Relaxed crystal structures

Mo5Si2 (I4/mmm), relaxed in r2SCAN:
{"group": "I4/mmm", "cell": {"a": 3.172, "c": 20.405}, "sites": [["Mo", "2a", 0, 0, 0], ["Mo", "4e", 0, 0, 0.1542], ["Mo", "4e", 0, 0, 0.4246], ["Si", "4e", 0, 0, 0.2836]]}

Mo5Si2 (I41/amd), relaxed in r2SCAN:
{"group": "I4_1/amd", "origin": 1, "cell": {"a": 4.872, "c": 85.1}, "sites": [["Mo", "4a", 0, 0, 0], ["Mo", "8e", 0, 0, 0.0288], ["Mo", "8e", 0, 0, 0.0577], ["Mo", "8e", 0, 0, 0.0869], ["Mo", "8e", 0, 0, 0.117], ["Mo", "16h", 0.5, 0.25, 0.0144], ["Mo", "16h", 0.2488, 0.5, 0.0431], ["Mo", "16h", 0.5, 0.2527, 0.0714], ["Mo", "16h", 0.2538, 0.5, 0.1011], ["Si", "8e", 0, 0.5, 0.0143], ["Si", "8e", 0.5, 0, 0.0429], ["Si", "8e", 0, 0.5, 0.0722], ["Si", "8e", 0.5, 0, 0.0987], ["Si", "8d", 0, 0.25, 0.625]]}

Mo5Si2 (P42/mmc), relaxed in r2SCAN:
{"group": "P4_2/mmc", "cell": {"a": 4.892, "c": 33.953}, "sites": [["Si", "2e", 0, 0, 0.25], ["Mo", "4g", 0, 0, 0.036], ["Mo", "4g", 0, 0, 0.1077], ["Mo", "4g", 0, 0, 0.1805], ["Si", "2c", 0, 0.5, 0], ["Si", "4i", 0.5, 0, 0.072], ["Si", "4i", 0, 0.5, 0.1438], ["Si", "4i", 0.5, 0, 0.2148], ["Mo", "4k", 0.5, 0.2508, 0], ["Mo", "8p", 0.2503, 0.5, 0.072], ["Mo", "8p", 0.5, 0.2509, 0.1436], ["Mo", "8p", 0.2498, 0.5, 0.2149]]}

Mo5Si2 (I41/amd), relaxed in r2SCAN:
{"group": "I4_1/amd", "origin": 1, "cell": {"a": 4.941, "c": 17.261}, "sites": [["Mo", "4a", 0, 0, 0], ["Mo", "16h", 0.2557, 0.5, 0.0751], ["Si", "8e", 0.5, 0, 0.05]]}

Mo5Si2 (I-4m2), relaxed in r2SCAN:
{"group": "I-4m2", "cell": {"a": 4.877, "c": 85.051}, "sites": [["Mo", "2a", 0, 0, 0], ["Mo", "2c", 0, 0.5, 0.25], ["Mo", "4e", 0, 0, 0.0287], ["Mo", "4e", 0, 0, 0.0575], ["Mo", "4e", 0, 0, 0.0862], ["Mo", "4e", 0, 0, 0.115], ["Mo", "4e", 0, 0, 0.1439], ["Mo", "4e", 0, 0, 0.1728], ["Mo", "4e", 0, 0, 0.2021], ["Mo", "4e", 0, 0, 0.2333], ["Mo", "8i", 0.5, 0.2501, 0.0144], ["Mo", "8i", 0.2502, 0.5, 0.0431], ["Mo", "8i", 0.5, 0.25, 0.0719], ["Mo", "8i", 0.2501, 0.5, 0.1006], ["Mo", "8i", 0.5, 0.25, 0.1293], ["Mo", "8i", 0.2486, 0.5, 0.158], ["Mo", "8i", 0.5, 0.2533, 0.1862], ["Mo", "8i", 0.249, 0.5, 0.2162], ["Si", "4f", 0, 0.5, 0.0144], ["Si", "4f", 0.5, 0, 0.0431], ["Si", "4f", 0, 0.5, 0.0719], ["Si", "4f", 0.5, 0, 0.1006], ["Si", "4f", 0, 0.5, 0.1293], ["Si", "4f", 0.5, 0, 0.1579], ["Si", "4f", 0, 0.5, 0.1871], ["Si", "4f", 0.5, 0, 0.213], ["Si", "8i", 0.5, 0.2571, 0.2396]]}

Mo5Si2 (P1), relaxed in r2SCAN:
{"group": "P1", "cell": {"a": 4.879, "b": 4.876, "c": 47.14, "alpha": 90.4, "beta": 89.58, "gamma": 90.03}, "sites": [["Mo", "1a", 0, 0, 0.0287], ["Mo", "1a", 0.5107, 0.7359, 0.0536], ["Mo", "1a", 0.7611, 0.236, 0.0841], ["Mo", "1a", 0.2155, 0.5028, 0.1084], ["Mo", "1a", 0.0335, -0.0366, 0.1388], ["Si", "1a", 0.4867, 0.2399, 0.0408], ["Si", "1a", 0.0259, 0.5237, 0.0513], ["Si", "1a", 0.2238, 0.0056, 0.0873], ["Si", "1a", 0.7155, 0.719, 0.1033], ["Si", "1a", 0.5373, 0.1798, 0.1302], ["Mo", "1a", 0.3197, 0.4454, 0.1711], ["Mo", "1a", 0.8165, 0.4394, 0.1709], ["Si", "1a", 0.5699, 0.923, 0.1731], ["Mo", "1a", 0.5636, 0.1911, 0.2225], ["Mo", "1a", 0.5655, 0.689, 0.2233], ["Si", "1a", 0.0635, 0.4402, 0.222], ["Mo", "1a", 0.3088, 0.4443, 0.2741], ["Mo", "1a", 0.8104, 0.4443, 0.274], ["Si", "1a", 0.5605, -0.0548, 0.2742], ["Mo", "1a", 0.5565, 0.1978, 0.3259], ["Mo", "1a", 0.5565, 0.6978, 0.3258], ["Si", "1a", 0.0565, 0.4476, 0.3259], ["Mo", "1a", 0.303, 0.4515, 0.3777], ["Mo", "1a", 0.8033, 0.4515, 0.3776], ["Si", "1a", 0.5528, -0.0486, 0.3776], ["Mo", "1a", 0.5493, 0.2047, 0.4295], ["Mo", "1a", 0.5493, 0.705, 0.4295], ["Si", "1a", 0.0492, 0.455, 0.4295], ["Mo", "1a", 0.2955, 0.4584, 0.4813], ["Mo", "1a", 0.7958, 0.4582, 0.4813], ["Si", "1a", 0.5457, -0.0417, 0.4813], ["Mo", "1a", 0.5421, 0.2117, 0.5332], ["Mo", "1a", 0.5419, 0.7119, 0.5332], ["Si", "1a", 0.0421, 0.4618, 0.5332], ["Mo", "1a", 0.2882, 0.4651, 0.585], ["Mo", "1a", 0.7885, 0.4652, 0.585], ["Si", "1a", 0.5384, -0.0349, 0.585], ["Mo", "1a", 0.5347, 0.2184, 0.6369], ["Mo", "1a", 0.5347, 0.7186, 0.6369], ["Si", "1a", 0.0347, 0.4686, 0.6369], ["Mo", "1a", 0.2809, 0.4718, 0.6888], ["Mo", "1a", 0.7813, 0.4719, 0.6888], ["Si", "1a", 0.5311, -0.0281, 0.6888], ["Mo", "1a", 0.5276, 0.2252, 0.7406], ["Mo", "1a", 0.5275, 0.7256, 0.7406], ["Si", "1a", 0.0276, 0.4753, 0.7406], ["Mo", "1a", 0.2738, 0.4787, 0.7925], ["Mo", "1a", 0.7741, 0.4788, 0.7924], ["Si", "1a", 0.524, -0.0212, 0.7925], ["Mo", "1a", 0.5201, 0.2322, 0.8443], ["Mo", "1a", 0.5204, 0.7323, 0.8443], ["Si", "1a", 0.0202, 0.4823, 0.8443], ["Mo", "1a", 0.2662, 0.4861, 0.8961], ["Mo", "1a", 0.7675, 0.4856, 0.8961], ["Si", "1a", 0.5166, -0.0133, 0.8959], ["Mo", "1a", 0.5125, 0.2399, 0.9478], ["Mo", "1a", 0.5139, 0.7382, 0.9473], ["Si", "1a", 0.0137, 0.4899, 0.9479], ["Mo", "1a", 0.2567, 0.4927, -0.0007], ["Mo", "1a", 0.7573, 0.491, -0.001], ["Si", "1a", 0.5125, 0.9749, 0.9981], ["Mo", "1a", 0.0692, -0.0607, 0.1945], ["Mo", "1a", 0.0628, -0.0571, 0.2473], ["Mo", "1a", 0.0587, -0.0539, 0.2996], ["Mo", "1a", 0.0547, -0.0506, 0.3516], ["Mo", "1a", 0.0509, -0.0467, 0.4035], ["Mo", "1a", 0.0476, -0.0435, 0.4553], ["Mo", "1a", 0.0438, -0.0399, 0.5073], ["Mo", "1a", 0.0402, -0.0366, 0.5591], ["Mo", "1a", 0.0366, -0.0331, 0.611], ["Mo", "1a", 0.0329, -0.0298, 0.6628], ["Mo", "1a", 0.0293, -0.0265, 0.7147], ["Mo", "1a", 0.0258, -0.0228, 0.7666], ["Mo", "1a", 0.022, -0.0194, 0.8184], ["Mo", "1a", 0.0185, -0.0159, 0.8704], ["Mo", "1a", 0.015, -0.0131, 0.9225], ["Mo", "1a", 0.0129, -0.0062, 0.9752]]}

Mo5Si2 (Pm), relaxed in r2SCAN:
{"group": "Pm", "cell": {"a": 4.883, "b": 47.057, "c": 4.879, "beta": 89.95}, "sites": [["Mo", "1a", 0.75, 0, 0.24], ["Si", "1a", 0.1904, 0, -0.003], ["Mo", "2c", 0.516, 0.0319, 0.7462], ["Si", "2c", 0.0187, 0.0339, 0.5211], ["Si", "2c", 0.475, 0.0435, 0.2533], ["Mo", "2c", -0.0112, 0.0548, 0.0029], ["Mo", "2c", 0.2494, 0.0856, 0.4994], ["Mo", "2c", 0.7502, 0.0856, 0.4966], ["Si", "2c", 0.5026, 0.0862, 0.9825], ["Mo", "2c", 0.5011, 0.1369, 0.2486], ["Mo", "2c", 0.5027, 0.1374, 0.7476], ["Si", "2c", 0.0022, 0.1368, 0.4987], ["Mo", "2c", 0.2506, 0.1886, 0.4987], ["Mo", "2c", 0.752, 0.1886, 0.4986], ["Si", "2c", 0.5013, 0.1888, -0.0007], ["Mo", "2c", 0.5011, 0.2404, 0.2482], ["Mo", "2c", 0.5012, 0.2404, 0.7486], ["Si", "2c", 0.0012, 0.2405, 0.4984], ["Mo", "2c", 0.2513, 0.2923, 0.4984], ["Mo", "2c", 0.7516, 0.2923, 0.4985], ["Si", "2c", 0.5014, 0.2923, -0.0016], ["Mo", "2c", 0.5013, 0.3442, 0.2485], ["Mo", "2c", 0.5013, 0.3442, 0.7489], ["Si", "2c", 0.0014, 0.3442, 0.4985], ["Mo", "2c", 0.2513, 0.3961, 0.4985], ["Mo", "2c", 0.7514, 0.3961, 0.4986], ["Si", "2c", 0.5014, 0.3962, -0.0015], ["Mo", "2c", 0.5014, 0.4481, 0.2485], ["Mo", "2c", 0.5014, 0.4481, 0.7486], ["Si", "2c", 0.0014, 0.4481, 0.4986], ["Mo", "1b", 0.2512, 0.5, 0.4986], ["Mo", "1b", 0.7515, 0.5, 0.4987], ["Si", "1b", 0.5014, 0.5, -0.0014], ["Mo", "2c", 0.0027, 0.1092, 0.0005], ["Mo", "2c", 0.0022, 0.162, -0.0024], ["Mo", "2c", 0.001, 0.2142, -0.0014], ["Mo", "2c", 0.0014, 0.2663, -0.0016], ["Mo", "2c", 0.0013, 0.3182, -0.0014], ["Mo", "2c", 0.0014, 0.3702, -0.0016], ["Mo", "2c", 0.0014, 0.4221, -0.0014], ["Mo", "2c", 0.0014, 0.474, -0.0015]]}

Mo5Si2 (Pmm2), relaxed in r2SCAN:
{"group": "Pmm2", "cell": {"a": 4.906, "b": 42.448, "c": 4.867}, "sites": [["Mo", "2e", 0.247, 0, 0.2547], ["Si", "1a", 0, 0, 0.7889], ["Mo", "2h", 0.5, 0.0329, 0.7483], ["Si", "2g", 0, 0.046, 0.5038], ["Si", "2h", 0.5, 0.0522, 0.2455], ["Mo", "2g", 0, 0.0619, 0.0005], ["Mo", "4i", 0.2526, 0.0986, 0.5008], ["Si", "2h", 0.5, 0.0998, 0.9831], ["Mo", "2h", 0.5, 0.1556, 0.2496], ["Mo", "2h", 0.5, 0.1561, 0.7495], ["Si", "2g", 0, 0.1551, 0.5015], ["Mo", "4i", 0.2491, 0.2125, 0.4996], ["Si", "2h", 0.5, 0.2129, 0.0003], ["Mo", "2h", 0.5, 0.2699, 0.25], ["Mo", "2h", 0.5, 0.27, 0.75], ["Si", "2g", 0, 0.27, 0.4995], ["Mo", "4i", 0.2498, 0.3275, 0.4996], ["Si", "2h", 0.5, 0.3274, -0.0002], ["Mo", "2h", 0.5, 0.385, 0.2494], ["Mo", "2h", 0.5, 0.3849, 0.75], ["Si", "2g", 0, 0.3849, 0.4996], ["Mo", "4i", 0.2499, 0.4425, 0.4996], ["Si", "2h", 0.5, 0.4425, -0.0004], ["Mo", "1d", 0.5, 0.5, 0.2496], ["Mo", "1d", 0.5, 0.5, 0.7499], ["Si", "1b", 0, 0.5, 0.4997], ["Mo", "2g", 0, 0.124, 0.0032], ["Mo", "2g", 0, 0.1829, -0.0007], ["Mo", "2g", 0, 0.2409, -0.0002], ["Mo", "2g", 0, 0.2986, -0.0006], ["Mo", "2g", 0, 0.3562, -0.0002], ["Mo", "2g", 0, 0.4137, -0.0005], ["Mo", "2g", 0, 0.4713, -0.0003]]}

Mo5Si2 (C2/c), relaxed in r2SCAN:
{"group": "C2/c", "cell": {"a": 6.915, "b": 6.914, "c": 42.415, "beta": 92.36}, "sites": [["Mo", "4e", 0, 0.1868, 0.25], ["Mo", "8f", 0.0148, 0.1869, 0.3078], ["Mo", "8f", 0.0294, 0.1867, 0.3659], ["Mo", "8f", 0.0429, 0.1882, 0.4248], ["Mo", "8f", 0.0593, 0.1875, 0.4873], ["Mo", "8f", 0.1322, 0.5618, 0.2788], ["Mo", "8f", 0.8821, 0.812, 0.2787], ["Mo", "8f", 0.8965, 0.5614, 0.3362], ["Mo", "8f", 0.1473, 0.8122, 0.3362], ["Mo", "8f", 0.1615, 0.5616, 0.3933], ["Mo", "8f", 0.9114, 0.8116, 0.3928], ["Mo", "8f", 0.9266, 0.5626, 0.45], ["Mo", "8f", 0.1748, 0.8106, 0.45], ["Si", "8f", 0.7573, 0.4368, 0.2787], ["Si", "8f", 0.2715, 0.4372, 0.3359], ["Si", "8f", 0.7856, 0.4376, 0.3936], ["Si", "8f", 0.3091, 0.4282, 0.4495], ["Si", "8f", 0.1866, 0.5627, 0.497]]}

Mo5Si2 (C2), relaxed in r2SCAN:
{"group": "C2", "cell": {"a": 6.903, "b": 6.89, "c": 38.534, "beta": 93.71}, "sites": [["Mo", "2a", 0, 0, 0], ["Mo", "4c", 0.0231, 0.0001, 0.0636], ["Mo", "4c", 0.0462, 0, 0.1272], ["Mo", "4c", 0.0691, 0, 0.1907], ["Mo", "4c", 0.0921, 0, 0.2545], ["Mo", "4c", 0.1146, -0.0003, 0.3183], ["Mo", "4c", 0.1401, 0.0001, 0.3827], ["Mo", "4c", 0.1621, 0.0022, 0.4481], ["Mo", "4c", 0.1366, 0.375, 0.0318], ["Mo", "4c", 0.8864, 0.625, 0.0318], ["Si", "4c", 0.7614, 0.25, 0.0318], ["Mo", "4c", 0.9095, 0.375, 0.0953], ["Mo", "4c", 0.1597, 0.6251, 0.0954], ["Si", "4c", 0.2846, 0.25, 0.0953], ["Mo", "4c", 0.1827, 0.3749, 0.1589], ["Mo", "4c", 0.9323, 0.625, 0.1589], ["Si", "4c", 0.8076, 0.2499, 0.1589], ["Mo", "4c", 0.9554, 0.3749, 0.2224], ["Mo", "4c", 0.2054, 0.6249, 0.2224], ["Si", "4c", 0.3305, 0.2499, 0.2224], ["Mo", "4c", 0.2289, 0.3748, 0.286], ["Mo", "4c", 0.9783, 0.625, 0.2859], ["Si", "4c", 0.8536, 0.2504, 0.2857], ["Mo", "4c", 0.0021, 0.3759, 0.3493], ["Mo", "4c", 0.2518, 0.6253, 0.3489], ["Si", "4c", 0.3772, 0.2499, 0.3495], ["Mo", "4c", 0.2714, 0.3765, 0.412], ["Mo", "4c", 0.0221, 0.6237, 0.4124], ["Si", "4c", 0.8928, 0.2436, 0.4118], ["Si", "4c", 0.0566, 0.3682, 0.4664], ["Si", "4c", 0.4196, 0.253, 0.4719], ["Mo", "4c", 0.2981, 0.6319, 0.4791]]}

Mo3Si (I4/mcm), relaxed in r2SCAN:
{"group": "I4/mcm", "cell": {"a": 9.946, "c": 4.85}, "sites": [["Mo", "4a", 0, 0, 0.25], ["Mo", "4b", 0, 0.5, 0.25], ["Mo", "16k", 0.0772, 0.2351, 0], ["Si", "8h", 0.1665, 0.6665, 0]]}

Mo5Si2 (P2), relaxed in r2SCAN:
{"group": "P2", "cell": {"a": 4.881, "b": 4.883, "c": 46.993, "beta": 92.8}, "sites": [["Mo", "1a", 0, 0.24, 0], ["Si", "1c", 0.5, 0.076, 0], ["Mo", "2e", 0.7923, 0.7441, 0.0276], ["Si", "2e", 0.2958, 0.5402, 0.032], ["Si", "2e", 0.7671, 0.2549, 0.0438], ["Mo", "2e", 0.2818, 0.0152, 0.0541], ["Mo", "2e", 0.5538, 0.5153, 0.084], ["Mo", "2e", 0.0532, 0.5129, 0.0843], ["Si", "2e", 0.8066, 0.9929, 0.0861], ["Mo", "2e", 0.8285, 0.2656, 0.1359], ["Mo", "2e", 0.8302, 0.7638, 0.1367], ["Si", "2e", 0.3296, 0.5157, 0.1357], ["Mo", "2e", 0.6024, 0.5142, 0.1879], ["Mo", "2e", 0.1038, 0.5144, 0.1878], ["Si", "2e", 0.8533, 0.0156, 0.1881], ["Mo", "2e", 0.8774, 0.2643, 0.2398], ["Mo", "2e", 0.8776, 0.7646, 0.2398], ["Si", "2e", 0.3775, 0.5141, 0.2398], ["Mo", "2e", 0.652, 0.5143, 0.2918], ["Mo", "2e", 0.1525, 0.5143, 0.2918], ["Si", "2e", 0.9022, 0.0143, 0.2918], ["Mo", "2e", 0.9265, 0.2642, 0.3439], ["Mo", "2e", 0.9265, 0.7647, 0.3439], ["Si", "2e", 0.4266, 0.5144, 0.3439], ["Mo", "2e", 0.701, 0.5144, 0.3959], ["Mo", "2e", 0.2011, 0.5144, 0.3959], ["Si", "2e", 0.9511, 0.0144, 0.3959], ["Mo", "2e", 0.9755, 0.2643, 0.448], ["Mo", "2e", 0.9755, 0.7645, 0.448], ["Si", "2e", 0.4755, 0.5144, 0.4479], ["Mo", "2e", 0.7499, 0.5145, 0.5], ["Si", "1b", 0, 0.0144, 0.5], ["Mo", "2e", 0.3166, 0.0171, 0.1083], ["Mo", "2e", 0.3415, 0.0141, 0.1613], ["Mo", "2e", 0.365, 0.014, 0.2135], ["Mo", "2e", 0.39, 0.0145, 0.2658], ["Mo", "2e", 0.4144, 0.0144, 0.3178], ["Mo", "2e", 0.4389, 0.0144, 0.3699], ["Mo", "2e", 0.4633, 0.0144, 0.4219], ["Mo", "2e", 0.4879, 0.0145, 0.474]]}

Mo5Si2 (P-1), relaxed in r2SCAN:
{"group": "P-1", "cell": {"a": 8.457, "b": 10.918, "c": 10.849, "alpha": 113.32, "beta": 75.44, "gamma": 74.76}, "sites": [["Si", "1a", 0, 0, 0], ["Si", "2i", 0.1422, 0.4295, 0.1434], ["Si", "2i", 0.2844, 0.8552, 0.2862], ["Si", "2i", 0.4291, 0.2887, 0.4294], ["Si", "1d", 0.5, 0, 0], ["Si", "2i", 0.6472, 0.4262, 0.1393], ["Si", "2i", 0.7884, 0.8558, 0.2855], ["Si", "2i", 0.9253, 0.2877, 0.4326], ["Mo", "2i", 0.3219, 0.9638, 0.821], ["Mo", "2i", 0.4638, 0.3919, 0.9639], ["Mo", "2i", 0.6074, 0.8232, 0.1083], ["Mo", "2i", 0.7491, 0.2495, 0.25], ["Mo", "2i", 0.8914, 0.6786, 0.3939], ["Mo", "2i", 0.0368, 0.1073, 0.5352], ["Mo", "2i", 0.1795, 0.5356, 0.6779], ["Mo", "2i", 0.1415, 0.1794, 0.1435], ["Si", "2i", 0.3083, 0.5933, 0.2694], ["Mo", "2i", 0.43, 0.035, 0.4276], ["Mo", "2i", 0.5755, 0.462, 0.5741], ["Mo", "2i", 0.7141, 0.8935, 0.7139], ["Mo", "2i", 0.8523, 0.3237, 0.851], ["Mo", "2i", -0.0001, 0.75, 0.0021], ["Mo", "2i", 0.2854, 0.858, 0.037], ["Mo", "2i", 0.4285, 0.2854, 0.1778], ["Mo", "2i", 0.5711, 0.7149, 0.3214], ["Mo", "2i", 0.7141, 0.1426, 0.464], ["Mo", "2i", 0.8568, 0.5719, 0.6075], ["Mo", "2i", 0.0002, 0.0001, 0.75], ["Mo", "2i", 0.1432, 0.428, 0.8929]]}

Mo5Si2 (Pmmm), relaxed in r2SCAN:
{"group": "Pmmm", "cell": {"a": 4.862, "b": 4.887, "c": 34.199}, "sites": [["Si", "2k", 0.2502, 0.5, 0], ["Si", "1b", 0.5, 0, 0], ["Mo", "4v", 0.5, 0.2537, 0.0682], ["Si", "2r", 0, 0.5, 0.0739], ["Mo", "4x", 0.252, 0.5, 0.1428], ["Si", "2s", 0.5, 0, 0.1412], ["Mo", "4v", 0.5, 0.2495, 0.2139], ["Si", "2r", 0, 0.5, 0.2142], ["Mo", "4x", 0.2502, 0.5, 0.2855], ["Si", "2s", 0.5, 0, 0.2856], ["Mo", "4v", 0.5, 0.25, 0.3571], ["Si", "2r", 0, 0.5, 0.357], ["Mo", "4x", 0.2498, 0.5, 0.4285], ["Si", "2s", 0.5, 0, 0.4285], ["Mo", "2p", 0.5, 0.2499, 0.5], ["Si", "1g", 0, 0.5, 0.5], ["Mo", "2q", 0, 0, 0.0353], ["Mo", "2q", 0, 0, 0.1072], ["Mo", "2q", 0, 0, 0.1784], ["Mo", "2q", 0, 0, 0.2498], ["Mo", "2q", 0, 0, 0.3213], ["Mo", "2q", 0, 0, 0.3927], ["Mo", "2q", 0, 0, 0.4643]]}

Mo25Ge2Si8 (C2/c), no spin, relaxed in r2SCAN:
{"group": "C2/c", "cell": {"a": 6.929, "b": 6.928, "c": 42.691, "beta": 92.34}, "sites": [["Mo", "4e", 0, 0.1871, 0.25], ["Mo", "8f", 0.0146, 0.187, 0.3075], ["Mo", "8f", 0.029, 0.1871, 0.3651], ["Mo", "8f", 0.0422, 0.1887, 0.4238], ["Mo", "8f", 0.0574, 0.1887, 0.4847], ["Mo", "8f", 0.1321, 0.562, 0.2785], ["Mo", "8f", 0.882, 0.8123, 0.2785], ["Mo", "8f", 0.8963, 0.5615, 0.3356], ["Mo", "8f", 0.1472, 0.8124, 0.3355], ["Mo", "8f", 0.161, 0.5619, 0.3921], ["Mo", "8f", 0.9113, 0.8115, 0.3915], ["Mo", "8f", 0.9258, 0.5647, 0.4485], ["Mo", "8f", 0.1724, 0.8113, 0.4485], ["Si", "8f", 0.7573, 0.437, 0.2785], ["Si", "8f", 0.2712, 0.4374, 0.3352], ["Si", "8f", 0.7851, 0.438, 0.3927], ["Si", "8f", 0.3081, 0.4285, 0.4468], ["Ge", "8f", 0.1919, 0.5574, 0.4966]]}

Mo25Ge2Si8 (I41/amd), no spin, relaxed in r2SCAN:
{"group": "I4_1/amd", "origin": 1, "cell": {"a": 4.886, "c": 85.517}, "sites": [["Mo", "4a", 0, 0, 0], ["Mo", "8e", 0, 0, 0.0287], ["Mo", "8e", 0, 0, 0.0575], ["Mo", "8e", 0, 0, 0.0866], ["Mo", "8e", 0, 0, 0.1167], ["Mo", "16h", 0.5, 0.2499, 0.0143], ["Mo", "16h", 0.2484, 0.5, 0.0427], ["Mo", "16h", 0.5, 0.2529, 0.0708], ["Mo", "16h", 0.2538, 0.5, 0.1002], ["Si", "8e", 0, 0.5, 0.0142], ["Si", "8e", 0.5, 0, 0.0426], ["Si", "8e", 0, 0.5, 0.0717], ["Si", "8e", 0.5, 0, 0.0974], ["Ge", "8d", 0, 0.25, 0.625]]}

Mo5Si2 (P-1), relaxed in r2SCAN:
{"group": "P-1", "cell": {"a": 4.903, "b": 6.876, "c": 18.267, "alpha": 95.51, "beta": 94.25, "gamma": 90.24}, "sites": [["Mo", "2i", 0.0131, 0.1375, 0.0475], ["Mo", "2i", 0.0401, 0.4119, 0.1432], ["Mo", "2i", 0.0659, 0.687, 0.2378], ["Mo", "2i", 0.0909, 0.9728, 0.3319], ["Mo", "2i", 0.1238, 0.2613, 0.4394], ["Mo", "2i", 0.1477, 0.4082, 0.6208], ["Mo", "2i", 0.1973, 0.9505, 0.8101], ["Mo", "2i", 0.2502, 0.5001, 0], ["Mo", "2i", 0.3036, 0.049, 0.1903], ["Mo", "2i", 0.354, 0.5922, 0.3793], ["Mo", "2i", 0.394, 0.0442, 0.5679], ["Mo", "2i", 0.4059, 0.7987, 0.6651], ["Mo", "2i", 0.4336, 0.5665, 0.7616], ["Mo", "2i", 0.4599, 0.339, 0.8563], ["Mo", "2i", 0.4869, 0.1129, 0.9525], ["Si", "2i", 0.0267, 0.7743, 0.0952], ["Si", "2i", 0.0802, 0.3217, 0.2865], ["Si", "2i", 0.1149, 0.8749, 0.458], ["Si", "2i", 0.3647, 0.634, 0.5283], ["Si", "2i", 0.4208, 0.1759, 0.7144], ["Si", "2i", 0.474, 0.725, 0.905]]}
